Relaxed crystal structures

BiAs (R3m), relaxed in r2SCANh:
{"group": "R3m", "cell": {"a": 4.174, "c": 11.41}, "sites": [["Bi", "3a", 0, 0, 0], ["As", "3a", 0, 0, 0.4582]]}

BiAs3 (R-3m), relaxed in r2SCAN:
{"group": "R-3m", "cell": {"a": 7.91, "c": 12.022}, "sites": [["Bi", "6c", 0, 0, 0.2395], ["As", "18h", 0.1577, 0.8423, 0.5513]]}

Nb5Bi (C2/m), relaxed in r2SCAN:
{"group": "C2/m", "cell": {"a": 10.055, "b": 4.804, "c": 5.795, "beta": 125.49}, "sites": [["Bi", "2a", 0, 0, 0], ["Nb", "2c", 0, 0, 0.5], ["Nb", "4i", 0.3416, 0, 0.1689], ["Nb", "4i", 0.6756, 0, 0.3494]]}
